Relaxed structures: P21/c PrCuS2(001) on I-42d CuGaS2(101)

2 cells of PrCuS2(001) on 3 of CuGaS2(101), with [100] along [11-1]; the film is strained by +0.5% and −1.5% in the plane and +0.6% along its normal. The learned potential PET-MAD placed the film on the substrate, for up to three pairs of terminations. DFT then relaxed up to 6 Å on each side of the interface, with the rest of the substrate held and the rest of the film rigid, and the same atoms of each slab alone.

The interface (58 Cu, 30 Ga, 28 Pr and 116 S atoms), relaxed in r2SCAN+rVV10:
232
Lattice="-2.6528 5.8653 0 -13.2638 -5.8653 0 0 0 61.44" pbc="T T F"
S -12.258 1.563 6.917
S -6.952 1.563 6.917
S -1.647 1.563 6.917
Cu -13.337 -5.598 7.471
Cu -10.684 0.267 7.471
Cu -5.378 0.267 7.471
Cu -13.569 -3.011 8.123
Cu -8.263 -3.011 8.123
Cu -5.611 2.854 8.123
S -14.495 -0.915 8.423
S -9.19 -0.915 8.423
S -3.884 -0.915 8.423
Ga -13.179 0.956 8.874
Ga -7.873 0.956 8.874
Ga -2.568 0.956 8.874
S -11.903 -3.18 9.579
S -9.251 2.685 9.579
S -3.945 2.685 9.579
Ga -10.619 -1.379 10.169
Ga -5.313 -1.379 10.169
Ga -2.66 4.486 10.169
S -11.946 0.38 10.753
S -6.64 0.38 10.753
S -1.335 0.38 10.753
Cu -13.263 -3.727 11.33
Cu -10.61 2.138 11.33
Cu -5.305 2.138 11.33
S -14.588 -1.967 11.93
S -9.282 -1.967 11.93
S -6.629 3.899 11.93
Cu -13.264 -0.2 12.521
Cu -7.958 -0.2 12.521
Cu -2.653 -0.2 12.521
S -11.937 -4.301 13.111
S -9.285 1.565 13.111
S -3.979 1.565 13.111
Ga -10.611 -2.533 13.704
Ga -7.958 3.332 13.704
Ga -2.653 3.332 13.704
S -11.94 -0.767 14.296
S -6.634 -0.767 14.296
S -3.982 5.098 14.296
Ga -13.264 -4.866 14.887
Ga -10.611 0.999 14.887
Ga -5.306 0.999 14.887
S -9.285 -3.099 15.481
S -6.632 2.767 15.481
S -1.326 2.767 15.481
Cu -13.264 -1.333 16.07
Cu -7.958 -1.333 16.07
Cu -5.306 4.532 16.07
S -14.588 0.433 16.662
S -9.282 0.433 16.662
S -3.977 0.433 16.662
Cu -10.611 -3.666 17.253
Cu -7.958 2.199 17.253
Cu -2.653 2.199 17.253
S -11.937 -1.901 17.842
S -6.632 -1.901 17.842
S -3.979 3.964 17.842
Ga -10.611 -0.134 18.436
Ga -5.306 -0.134 18.436
Ga -2.653 5.732 18.436
S -11.94 1.633 19.027
S -6.634 1.633 19.027
S -1.329 1.633 19.027
Ga -13.264 -2.466 19.619
Ga -7.958 -2.466 19.619
Ga -5.306 3.399 19.619
S -14.59 -0.699 20.213
S -9.285 -0.699 20.213
S -3.979 -0.699 20.213
Cu -13.264 1.066 20.802
Cu -7.958 1.066 20.802
Cu -2.653 1.066 20.802
S -11.935 -3.033 21.393
S -9.282 2.832 21.393
S -3.977 2.832 21.393
Cu -10.611 -1.267 21.985
Cu -5.306 -1.267 21.985
Cu -2.653 4.599 21.985
S -11.937 0.499 22.574
S -6.632 0.499 22.574
S -1.326 0.499 22.574
Ga -13.264 -3.599 23.168
Ga -10.611 2.266 23.168
Ga -5.306 2.266 23.168
S -14.593 -1.833 23.759
S -9.287 -1.833 23.759
S -6.634 4.032 23.759
Ga -7.958 -0.066 24.335
Ga -13.28 -0.057 24.365
Ga -2.626 -0.081 24.359
S -9.305 1.677 24.936
S -3.933 1.694 24.934
S -11.99 -4.189 24.999
Cu -10.661 -2.4 25.504
Cu -8.012 3.457 25.461
Cu -2.608 3.451 25.59
S -6.608 -0.626 26.068
S -12 -0.67 26.157
S -3.936 5.251 26.162
Cu -10.609 1.054 26.709
Cu -5.214 1.074 26.727
Cu -13.234 -4.738 26.907
S -6.497 2.932 27.075
S -9.294 -3.029 27.205
S -1.373 2.88 27.459
Ga -7.975 -1.249 27.803
Ga -2.737 -1.087 27.851
Ga -13.233 -1.246 28.007
S -9.268 0.468 28.429
S -4.058 0.583 28.625
S -14.582 0.483 28.745
Ga -7.933 2.257 28.66
Ga -10.456 -3.615 29.077
Ga -2.749 2.347 29.231
S -6.421 -1.768 29.354
S -11.851 -1.903 29.678
S -4.205 4.183 29.785
S -11.556 1.511 30.554
S -6.81 1.872 30.601
Cu -6.394 4.123 30.827
S -1.975 2.131 31.372
Pr -13.257 -5.809 31.604
Pr -9.185 2.816 31.897
Cu -9.588 -3.154 32.321
S -8.682 -0.998 32.261
Pr -11.472 -0.742 32.321
S -4.859 -0.73 32.54
Pr -4.746 2.027 32.488
S -11.746 -3.606 32.606
Cu -6.902 -0.292 33.573
S -14.066 -0.844 33.672
S -4.196 4.686 33.72
S -10.829 1.648 33.946
S -7.286 1.945 33.914
Cu -13.28 -2.874 34.005
Cu -8.699 -1.936 34.4
Cu -1.916 0.708 34.919
Pr -4.065 -1.49 35.245
Pr -10.661 -4.391 35.283
S -4.017 1.46 35.447
S -10.693 -1.504 35.535
S -13.518 -4.007 35.913
S -6.843 -1.099 35.87
Pr -2.41 3.828 35.9
Pr -9.007 0.813 35.987
Cu -12.488 -2.226 36.945
Cu -5.856 0.707 36.945
S -13.82 -0.409 37.343
S -11.345 1.968 37.341
S -7.188 2.523 37.343
S -4.713 4.901 37.341
Cu -10.021 -2.078 37.736
Cu -3.389 0.854 37.736
Pr -13.488 -5.13 38.7
Pr -6.856 -2.198 38.7
S -9.022 -0.292 38.879
S -2.39 2.641 38.879
S -11.889 -2.787 39.218
S -5.257 0.146 39.218
Pr -11.851 0.076 39.402
Pr -5.219 3.009 39.402
Cu -13.892 -2.344 40.36
Cu -7.26 0.589 40.36
S -8.552 -3.317 40.764
S -1.92 -0.384 40.764
S -14.348 -0.133 40.751
S -7.716 2.8 40.751
Cu -9.007 -1.107 41.157
Cu -2.375 1.826 41.157
Pr -11.045 -3.533 42.113
Pr -4.413 -0.601 42.113
S -11.011 -0.666 42.303
S -4.379 2.266 42.303
S -13.874 -3.164 42.636
S -7.242 -0.231 42.636
Pr -9.41 1.679 42.812
Pr -2.778 4.612 42.812
Cu -12.873 -1.374 43.778
Cu -6.241 1.558 43.778
S -9.077 -3.046 44.174
S -2.445 -0.113 44.174
S -14.205 0.442 44.176
S -7.574 3.375 44.176
Cu -10.406 -1.227 44.569
Cu -3.775 1.706 44.569
Pr -13.873 -4.279 45.532
Pr -7.241 -1.346 45.532
S -9.407 0.56 45.711
S -2.776 3.492 45.711
S -12.274 -1.935 46.05
S -5.643 0.997 46.05
Pr -12.236 0.928 46.235
Pr -5.604 3.86 46.235
Cu -14.277 -1.492 47.193
Cu -7.646 1.44 47.193
S -12.08 -5.147 47.583
S -8.937 -2.466 47.597
S -5.448 -2.214 47.583
S -2.305 0.467 47.597
Cu -9.392 -0.255 47.99
Cu -2.76 2.677 47.99
Pr -11.413 -2.668 48.956
Pr -4.781 0.264 48.956
S -11.397 0.18 49.112
S -4.766 3.113 49.112
S -14.256 -2.321 49.455
S -7.624 0.612 49.455
Pr -9.825 2.505 49.67
Pr -3.194 5.438 49.67
Cu -13.268 -0.558 50.607
Cu -6.636 2.375 50.607
S -11.966 -4.562 51.012
S -5.334 -1.629 51.012
S -9.4 -2.18 51.161
S -2.769 0.752 51.161
Cu -10.803 -0.376 51.333
Cu -4.172 2.556 51.333
Pr -14.167 -3.322 52.476
Pr -7.535 -0.389 52.476
S -9.912 1.24 52.681
S -3.28 4.173 52.681
S -12.618 -1.005 52.813
S -5.987 1.928 52.813
Cu -14.906 -0.215 52.902
Cu -8.274 2.717 52.902
Pr -10.117 -4.084 53.103
Pr -3.485 -1.151 53.103
S -12.526 -4.425 54.456
S -5.894 -1.493 54.456

The strained slab of P21/c PrCuS2(001) alone (28 Cu, 28 Pr and 56 S atoms), relaxed in r2SCAN+rVV10:
112
Lattice="-2.6528 5.8653 0 -13.2638 -5.8653 0 0 0 38.4" pbc="T T F"
S -11.101 1.096 7.287
S -4.469 4.029 7.287
Cu -9.566 -3.354 8.647
Cu -2.934 -0.421 8.647
Pr -9.283 2.696 8.615
Pr -2.651 5.629 8.615
S -8.582 -1.192 8.875
S -1.95 1.741 8.875
S -11.714 -3.64 9.069
S -5.082 -0.707 9.069
Pr -11.334 -0.8 9.311
Pr -4.702 2.133 9.311
Cu -13.543 -3.222 10.38
Cu -6.912 -0.289 10.38
S -13.961 -0.975 10.525
S -7.329 1.958 10.525
S -10.789 1.657 10.732
S -4.157 4.589 10.732
Cu -8.703 -1.979 11.053
Cu -2.071 0.953 11.053
Pr -10.707 -4.409 11.977
Pr -4.076 -1.476 11.977
S -10.653 -1.531 12.223
S -4.022 1.402 12.223
S -13.49 -4.043 12.598
S -6.858 -1.11 12.598
Pr -8.994 0.792 12.743
Pr -2.362 3.725 12.743
Cu -12.484 -2.25 13.678
Cu -5.852 0.682 13.678
S -13.816 -0.434 14.076
S -11.34 1.944 14.075
S -7.184 2.499 14.076
S -4.708 4.876 14.075
Cu -10.017 -2.103 14.47
Cu -3.385 0.83 14.47
Pr -13.483 -5.155 15.433
Pr -6.851 -2.222 15.433
S -9.018 -0.316 15.612
S -2.386 2.616 15.612
S -11.885 -2.812 15.951
S -5.253 0.121 15.951
Pr -11.847 0.051 16.135
Pr -5.215 2.984 16.135
Cu -13.888 -2.368 17.093
Cu -7.256 0.564 17.093
S -8.548 -3.342 17.497
S -1.916 -0.409 17.497
S -14.343 -0.158 17.484
S -7.711 2.775 17.484
Cu -9.003 -1.131 17.89
Cu -2.371 1.801 17.89
Pr -11.041 -3.558 18.847
Pr -4.409 -0.625 18.847
S -11.007 -0.691 19.036
S -4.375 2.242 19.036
S -13.87 -3.188 19.37
S -7.238 -0.256 19.37
Pr -9.406 1.654 19.546
Pr -2.774 4.587 19.546
Cu -12.869 -1.399 20.511
Cu -6.237 1.534 20.511
S -9.073 -3.07 20.907
S -2.441 -0.137 20.907
S -14.201 0.418 20.909
S -7.569 3.35 20.909
Cu -10.402 -1.251 21.302
Cu -3.77 1.681 21.302
Pr -13.869 -4.303 22.265
Pr -7.237 -1.371 22.265
S -9.403 0.535 22.444
S -2.771 3.468 22.444
S -12.27 -1.96 22.783
S -5.638 0.973 22.783
Pr -12.232 0.903 22.968
Pr -5.6 3.836 22.968
Cu -14.273 -1.517 23.926
Cu -7.641 1.416 23.926
S -12.076 -5.171 24.317
S -8.933 -2.49 24.33
S -5.444 -2.239 24.317
S -2.301 0.443 24.33
Cu -9.388 -0.28 24.723
Cu -2.756 2.653 24.723
Pr -11.409 -2.693 25.689
Pr -4.777 0.24 25.689
S -11.393 0.156 25.845
S -4.761 3.088 25.845
S -14.252 -2.345 26.188
S -7.62 0.587 26.188
Pr -9.821 2.48 26.404
Pr -3.189 5.413 26.404
Cu -13.264 -0.582 27.34
Cu -6.632 2.35 27.34
S -11.961 -4.587 27.745
S -5.33 -1.654 27.745
S -9.396 -2.205 27.894
S -2.764 0.728 27.894
Cu -10.799 -0.401 28.066
Cu -4.168 2.532 28.066
Pr -14.163 -3.346 29.209
Pr -7.531 -0.413 29.209
S -9.907 1.215 29.414
S -3.275 4.148 29.414
S -12.614 -1.029 29.546
S -5.982 1.903 29.546
Cu -14.902 -0.24 29.635
Cu -8.27 2.692 29.635
Pr -10.113 -4.109 29.836
Pr -3.481 -1.176 29.836
S -12.522 -4.45 31.189
S -5.89 -1.517 31.189

The interface (58 Cu, 30 Ga, 28 Pr and 116 S atoms), relaxed in r2SCAN+rVV10:
232
Lattice="-2.6528 5.8653 0 -13.2638 -5.8653 0 0 0 61.44" pbc="T T F"
S -14.59 -0.834 6.857
S -9.284 -0.834 6.857
S -3.979 -0.834 6.857
S -11.998 -3.13 7.844
S -9.345 2.735 7.844
S -4.04 2.735 7.844
Ga -13.644 0.771 7.983
Ga -8.339 0.771 7.983
Ga -3.034 0.771 7.983
Ga -10.619 -1.472 8.537
Ga -5.313 -1.472 8.537
Ga -2.661 4.394 8.537
S -11.863 0.371 9.265
S -6.557 0.371 9.265
S -1.252 0.371 9.265
Cu -13.165 -3.69 9.725
Cu -10.512 2.175 9.725
Cu -5.207 2.175 9.725
S -14.603 -1.992 10.367
S -9.297 -1.992 10.367
S -6.644 3.873 10.367
Cu -13.297 -0.219 10.948
Cu -7.991 -0.219 10.948
Cu -2.686 -0.22 10.948
S -11.937 -4.296 11.56
S -9.284 1.569 11.56
S -3.979 1.569 11.56
Ga -10.611 -2.533 12.149
Ga -7.958 3.332 12.149
Ga -2.653 3.332 12.149
S -11.94 -0.767 12.74
S -6.634 -0.767 12.74
S -3.982 5.098 12.74
Ga -13.264 -4.866 13.332
Ga -10.611 0.999 13.332
Ga -5.306 0.999 13.332
S -9.285 -3.099 13.926
S -6.632 2.767 13.926
S -1.326 2.767 13.926
Cu -13.264 -1.333 14.515
Cu -7.958 -1.333 14.515
Cu -5.306 4.532 14.515
S -14.588 0.433 15.106
S -9.282 0.433 15.106
S -3.977 0.433 15.106
Cu -10.611 -3.666 15.698
Cu -7.958 2.199 15.698
Cu -2.653 2.199 15.698
S -11.937 -1.901 16.287
S -6.632 -1.901 16.287
S -3.979 3.964 16.287
Ga -10.611 -0.134 16.881
Ga -5.306 -0.134 16.881
Ga -2.653 5.732 16.881
S -11.94 1.633 17.472
S -6.634 1.633 17.472
S -1.329 1.633 17.472
Ga -13.264 -2.466 18.064
Ga -7.958 -2.466 18.064
Ga -5.306 3.399 18.064
S -14.59 -0.699 18.657
S -9.285 -0.699 18.657
S -3.979 -0.699 18.657
Cu -13.264 1.066 19.247
Cu -7.958 1.066 19.247
Cu -2.653 1.066 19.247
S -11.935 -3.033 19.838
S -9.282 2.832 19.838
S -3.977 2.832 19.838
Cu -10.611 -1.267 20.43
Cu -5.306 -1.267 20.43
Cu -2.653 4.599 20.43
S -11.937 0.499 21.019
S -6.632 0.499 21.019
S -1.326 0.499 21.019
Ga -13.264 -3.599 21.613
Ga -10.611 2.266 21.613
Ga -5.306 2.266 21.613
S -14.593 -1.833 22.204
S -9.287 -1.833 22.204
S -6.634 4.032 22.204
Ga -13.264 -0.067 22.796
Ga -7.958 -0.067 22.796
Ga -2.653 -0.067 22.796
S -11.937 -4.165 23.389
S -9.285 1.701 23.389
S -3.979 1.701 23.389
Cu -10.611 -2.4 23.979
Cu -7.958 3.466 23.979
Cu -2.653 3.466 23.979
S -6.621 -0.638 24.536
S -11.953 -0.655 24.606
S -3.973 5.247 24.57
Cu -5.326 1.136 25.12
Cu -13.248 -4.729 25.184
Cu -10.591 1.092 25.179
S -6.592 2.921 25.722
S -9.299 -3.016 25.754
S -1.334 2.897 25.75
Ga -7.935 -1.265 26.282
Ga -2.685 -1.123 26.342
Ga -13.284 -1.227 26.402
S -9.191 0.543 26.909
S -4.063 0.598 26.916
S -14.6 0.563 26.974
Ga -2.752 2.386 27.483
Ga -10.578 -3.57 27.595
Ga -7.763 2.274 27.571
S -6.466 -1.743 27.984
S -3.997 4.211 28.119
S -11.916 -1.808 28.222
Cu -10.788 0.159 28.377
Cu -0.195 0.23 28.694
Cu -5.219 0.06 28.805
Cu -7.838 -3.063 28.881
S -1.716 1.883 29.343
S -6.785 1.56 29.448
S -12.089 1.601 29.508
Cu -5.499 3.395 29.511
Cu -12.886 -3.219 29.637
S -4.22 -0.999 30.523
S -12.339 -5.193 30.727
Pr -2.036 0.338 31.755
Pr -8.868 -2.6 31.896
Cu -11.946 -3.13 32.004
S -11.026 -0.873 32.098
S -4.289 2.286 32.207
Cu -5.189 0.115 32.272
Pr -7.062 2.602 32.316
S -7.38 -0.297 32.454
S -14.086 -3.201 32.8
Pr -13.771 -0.519 32.83
Cu -9.257 0.145 33.656
S -9.649 2.374 33.766
Cu -2.799 3.117 33.794
S -10.532 -3.772 33.887
S -3.846 -0.881 33.94
S -3.117 5.354 33.985
Cu -11 -1.515 34.386
Cu -4.449 1.357 34.408
Pr -6.374 -1.067 35.289
Pr -13.071 -3.978 35.389
S -12.966 -1.082 35.614
S -6.407 1.805 35.557
S -9.227 -0.7 35.89
Pr -11.347 1.26 36.008
S -2.611 2.235 35.986
Pr -4.77 4.138 36.074
Cu -14.842 -1.841 37.009
Cu -8.21 1.091 37.009
S -11.046 -3.513 37.406
S -6.89 -2.957 37.407
S -4.414 -0.58 37.406
S -0.258 -0.025 37.407
Cu -12.375 -1.694 37.801
Cu -5.744 1.239 37.801
Pr -9.21 -1.813 38.764
Pr -2.578 1.119 38.764
S -11.376 0.093 38.943
S -4.745 3.025 38.943
S -14.243 -2.402 39.282
S -7.611 0.53 39.282
Pr -14.205 0.461 39.466
Pr -7.574 3.393 39.466
Cu -9.614 0.973 40.425
Cu -2.983 3.906 40.425
S -10.906 -2.933 40.829
S -7.417 -2.681 40.815
S -4.274 0 40.829
S -0.785 0.252 40.815
Cu -11.361 -0.722 41.221
Cu -4.729 2.21 41.221
Pr -13.399 -3.149 42.178
Pr -6.767 -0.216 42.178
S -13.365 -0.282 42.367
S -6.733 2.651 42.367
S -9.596 0.154 42.701
S -2.964 3.086 42.701
Pr -9.111 -3.802 42.877
Pr -2.479 -0.869 42.877
Cu -15.227 -0.99 43.842
Cu -8.595 1.943 43.842
S -11.431 -2.661 44.238
S -7.275 -2.106 44.24
S -4.799 0.272 44.238
S -0.643 0.827 44.24
Cu -12.761 -0.842 44.633
Cu -6.129 2.09 44.633
Pr -9.595 -0.962 45.597
Pr -2.963 1.971 45.597
S -11.762 0.944 45.776
S -5.13 3.877 45.776
S -14.629 -1.551 46.115
S -7.997 1.382 46.115
Pr -11.938 -4.553 46.299
Pr -5.306 -1.621 46.299
Cu -10 1.825 47.257
Cu -3.368 4.757 47.257
S -7.802 -1.83 47.648
S -1.17 1.103 47.648
S -11.291 -2.081 47.661
S -4.659 0.852 47.661
Cu -11.746 0.129 48.054
Cu -5.114 3.062 48.054
Pr -13.767 -2.284 49.02
Pr -7.135 0.649 49.02
S -13.752 0.565 49.176
S -7.12 3.497 49.176
S -9.979 0.996 49.52
S -3.347 3.929 49.52
Pr -9.527 -2.976 49.735
Pr -2.895 -0.043 49.735
Cu -15.622 -0.173 50.672
Cu -8.99 2.759 50.672
S -7.688 -1.245 51.077
S -1.056 1.688 51.077
S -11.755 -1.796 51.226
S -5.123 1.137 51.226
Cu -13.158 0.008 51.397
Cu -6.526 2.941 51.397
Pr -9.889 -0.004 52.541
Pr -3.257 2.928 52.541
S -9.613 -4.241 52.745
S -2.981 -1.308 52.745
S -14.972 -0.62 52.878
S -8.341 2.312 52.878
Cu -7.976 -2.764 52.967
Cu -1.344 0.169 52.967
Pr -12.471 -3.7 53.167
Pr -5.839 -0.767 53.167
S -8.248 -1.108 54.52
S -1.617 1.825 54.52
